Relaxed structures from a DFT study of 4H-SiC (P63mc) with N on 2.78% of the Si sites (1.3×10²¹ cm⁻³); periodic array of neutral dopants, site beside 4 C (quasi-cubic), at the undoped r2SCAN lattice

They can include metastable forms, forms that only their symmetry keeps from distorting, and reference structures, such as a clean host or a free molecule. Many lattices were held, and may come from another functional.

A doped cell (36 C, 1 N and 35 Si atoms, net moment 1 μB), relaxed in r2SCAN on the undoped crystal's lattice:
72
Lattice="9.2335 0 0 -4.6167 7.9964 0 0 0 10.0772" pbc="T T T"
Si 3.095 0.006 0
Si -1.533 2.66 -0.001
Si 1.553 2.677 0
Si 4.633 2.675 0.016
Si -3.08 5.338 -0.001
Si -0.006 5.328 0.004
Si 3.078 5.394 0.042
Si 1.594 7.965 0.042
C 0.179 0.103 1.82
C 3.123 0.009 1.887
C -1.534 2.655 1.887
C 1.569 2.7 1.887
C 4.632 2.674 1.903
C -3.084 5.341 1.887
C -0.027 5.315 1.891
C 3.001 5.5 1.993
C 1.647 7.845 1.993
Si 6.201 1.738 2.547
Si 0.021 1.789 2.505
Si 3.09 1.784 2.521
Si -1.559 4.431 2.522
Si 1.51 4.459 2.536
Si 4.606 4.501 2.547
Si -3.057 7.12 2.505
Si 0 7.075 2.536
N 2.812 6.954 2.632
C 2.987 7.056 4.217
C -0.011 1.775 4.399
C 3.072 1.773 4.418
C 6.149 1.769 4.429
C -1.558 4.432 4.418
C 1.506 4.423 4.421
C 4.606 4.441 4.429
C -3.085 7.099 4.399
C -0.034 7.09 4.421
Si 4.581 7.976 4.933
Si 1.526 2.653 5.039
Si 4.608 2.66 5.047
Si 7.689 2.657 5.044
Si -0.022 5.318 5.05
Si 3.044 5.311 5.008
Si 6.146 5.331 5.044
Si -1.556 7.992 5.039
Si 1.505 7.977 5.008
C 1.539 2.67 6.928
C 4.614 2.664 6.942
C 7.693 2.661 6.93
C -0.009 5.326 6.935
C 3.069 5.343 6.905
C 6.151 5.331 6.93
C -1.535 7.994 6.928
C 1.545 7.983 6.905
C 4.594 7.983 6.866
Si 1.535 0.886 7.53
Si 7.695 0.879 7.545
Si 4.608 6.225 7.545
Si 4.629 0.881 7.569
Si -0.003 3.549 7.564
Si 3.078 3.568 7.569
Si 6.156 3.554 7.564
Si -1.544 6.219 7.564
Si 1.534 6.216 7.555
C 1.567 0.905 9.42
C 7.712 0.882 9.448
C 4.62 6.237 9.448
C 4.658 0.882 9.49
C 0.005 3.553 9.456
C 3.093 3.593 9.49
C 6.165 3.559 9.457
C -1.538 6.224 9.456
C 1.536 6.217 9.451
Si 0.031 0.018 10.075

A doped cell (36 C, 1 N and 35 Si atoms, net moment 1 μB), relaxed in r2SCAN on the undoped crystal's lattice:
72
Lattice="9.2335 0 0 -4.6167 7.9964 0 0 0 10.0772" pbc="T T T"
Si 1.537 2.667 0.008
Si 4.619 2.667 0.008
Si -1.539 7.994 0.008
C -1.539 2.671 1.883
C 1.538 2.666 1.894
C 4.618 2.666 1.894
C -3.073 5.328 1.883
C -0.005 5.328 1.883
C 3.078 5.524 1.862
C 1.706 7.9 1.862
C 4.45 7.9 1.862
C -1.539 7.995 1.894
N 3.078 7.108 2.191
Si -0.043 1.747 2.529
Si 6.199 1.747 2.529
Si 3.078 1.777 2.524
Si -1.539 4.442 2.522
Si 1.543 4.495 2.529
Si 4.613 4.495 2.529
Si -3.125 7.085 2.529
Si 0.047 7.085 2.529
C -0.003 1.773 4.415
C 3.078 1.777 4.415
C 6.158 1.773 4.415
C -1.539 4.442 4.412
C 1.541 4.447 4.415
C 4.615 4.447 4.415
C -3.082 7.107 4.415
C 0.005 7.107 4.415
C 3.078 7.108 4.603
Si 3.078 -0.001 5.035
Si -1.539 2.664 5.039
Si 1.538 2.666 5.035
Si 4.617 2.666 5.035
Si -3.079 5.331 5.039
Si 0.001 5.331 5.039
Si 3.078 5.337 5.047
Si 1.544 7.993 5.047
Si 4.611 7.993 5.047
C 0.012 0.007 6.94
C 3.078 0.001 6.93
C 6.144 0.007 6.94
C -1.539 2.668 6.924
C 1.54 2.665 6.93
C 4.616 2.665 6.93
C -3.076 5.33 6.924
C -0.002 5.33 6.924
C 3.078 5.317 6.94
Si 7.695 0.889 7.545
Si 1.539 6.219 7.545
Si 4.617 6.219 7.545
Si 1.541 0.889 7.568
Si 4.615 0.889 7.568
Si 0.001 3.553 7.556
Si 3.078 3.552 7.568
Si 6.155 3.553 7.556
Si -1.539 6.22 7.556
C 7.695 0.894 9.431
C 1.534 6.216 9.431
C 4.622 6.216 9.431
C 1.538 0.888 9.472
C 4.618 0.888 9.472
C 0 3.554 9.452
C 3.078 3.555 9.472
C 6.155 3.554 9.452
C -1.539 6.22 9.452
Si 3.078 5.353 10.048
Si 1.558 7.985 10.048
Si 4.597 7.985 10.048
Si -1.539 2.665 10.069
Si -3.079 5.331 10.069
Si 0.001 5.331 10.069

A doped cell (36 C, 1 N and 35 Si atoms, net moment 0.5 μB), relaxed in r2SCAN on the undoped crystal's lattice:
72
Lattice="9.2335 0 0 -4.6167 7.9964 0 0 0 10.0772" pbc="T T T"
N 0 0 0.044
Si -1.518 2.655 0.01
Si 1.518 2.655 0.01
Si 0 5.331 0.005
Si -3.076 5.354 0.01
Si 3.076 5.354 0.01
Si -1.558 7.984 0.01
Si 1.558 7.984 0.01
C 0 0 1.73
C 3.084 0 1.891
C 6.149 0 1.891
C -1.542 2.671 1.891
C 1.542 2.671 1.891
C 4.617 2.665 1.888
C -3.075 5.325 1.891
C 0 5.331 1.895
C 3.075 5.325 1.891
Si 0 1.775 2.471
Si 3.079 1.777 2.52
Si 6.155 1.777 2.52
Si -1.538 4.443 2.528
Si 1.538 4.443 2.528
Si 4.617 4.441 2.52
Si -3.079 7.109 2.471
Si 0 7.106 2.528
Si 3.079 7.109 2.471
C 0 1.764 4.384
C 3.078 1.777 4.415
C 6.155 1.777 4.415
C -1.54 4.442 4.423
C 1.54 4.442 4.423
C 4.617 4.442 4.415
C -3.089 7.114 4.384
C 0 7.109 4.423
C 3.089 7.114 4.384
Si 0 0 5.023
Si 3.07 0.001 5.038
Si 6.163 0.001 5.038
Si 1.536 2.658 5.038
Si 4.617 2.665 5.04
Si 7.697 2.658 5.038
Si 0 5.331 5.047
Si 3.083 5.337 5.038
Si 6.151 5.337 5.038
C 0 0 6.916
C 3.068 0.001 6.936
C 6.165 0.001 6.936
C -1.535 2.657 6.936
C 1.535 2.657 6.936
C 4.617 2.665 6.926
C -3.083 5.339 6.936
C 0 5.331 6.932
C 3.083 5.339 6.936
Si 1.516 0.875 7.581
Si 4.617 0.889 7.559
Si 7.717 0.875 7.581
Si 0 3.554 7.563
Si 3.078 3.554 7.559
Si 6.156 3.554 7.559
Si -1.539 6.22 7.563
Si 1.539 6.22 7.563
Si 4.617 6.245 7.581
C 1.469 0.848 9.498
C 7.764 0.848 9.498
C 4.617 0.887 9.453
C 0 3.559 9.457
C 3.077 3.555 9.453
C 6.157 3.555 9.453
C -1.534 6.217 9.457
C 1.534 6.217 9.457
C 4.617 6.3 9.498
Si 4.617 2.665 10.076

A doped cell (36 C, 1 N and 35 Si atoms, net moment 1 μB), relaxed in r2SCAN on the undoped crystal's lattice:
72
Lattice="9.2335 0 0 -4.6167 7.9964 0 0 0 10.0772" pbc="T T T"
Si -1.496 2.632 0.017
Si -0.018 5.32 0.006
Si -3.086 5.385 0.017
Si 3.055 5.352 0.024
Si 1.546 7.966 0.024
N 4.374 7.856 0.116
C 4.537 7.95 1.698
C 1.534 2.659 1.876
C 4.613 2.663 1.887
C 7.682 2.662 1.892
C -0.018 5.321 1.896
C 3.053 5.314 1.902
C 6.147 5.322 1.892
C -1.547 7.995 1.876
C 1.513 7.984 1.902
Si -0.011 1.753 2.449
Si -3.104 7.11 2.449
Si 3.071 1.773 2.51
Si 6.144 1.767 2.523
Si -1.55 4.436 2.532
Si 1.52 4.43 2.526
Si 4.603 4.437 2.523
Si -0.02 7.098 2.526
Si 3.043 7.088 2.51
C -0.003 1.756 4.37
C 3.078 1.777 4.404
C 6.151 1.772 4.418
C -1.551 4.436 4.433
C 1.533 4.443 4.418
C 4.61 4.441 4.418
C -3.098 7.116 4.37
C -0.002 7.102 4.418
C 3.081 7.11 4.408
Si 0.001 0 5.03
Si 7.694 2.646 5.041
Si 1.536 2.662 5.02
Si 4.613 2.663 5.04
Si -0.006 5.328 5.047
Si 3.077 5.334 5.047
Si 6.139 5.34 5.041
Si -1.543 7.995 5.02
Si 1.541 7.994 5.047
C 0.031 0.018 6.922
C 1.544 2.68 6.904
C 4.621 2.668 6.926
C -0.003 5.329 6.933
C 3.089 5.352 6.946
C -1.523 7.993 6.904
C 1.563 7.996 6.945
C 7.702 2.645 6.952
C 6.142 5.348 6.952
Si 1.575 0.909 7.556
Si 4.631 0.889 7.556
Si 7.744 0.855 7.601
Si 0.008 3.55 7.56
Si 3.086 3.566 7.556
Si 6.159 3.556 7.56
Si -1.538 6.228 7.56
Si 1.534 6.217 7.57
Si 4.612 6.279 7.601
C 1.724 0.995 9.377
C 4.67 0.896 9.45
C 0.011 3.547 9.454
C 3.111 3.597 9.45
C 6.17 3.562 9.454
C -1.54 6.232 9.454
C 1.514 6.205 9.465
C 7.811 0.739 9.562
C 4.545 6.395 9.562
Si 3.101 0.018 10.064
Si 1.566 2.676 10.064
Si 4.63 2.673 10.074
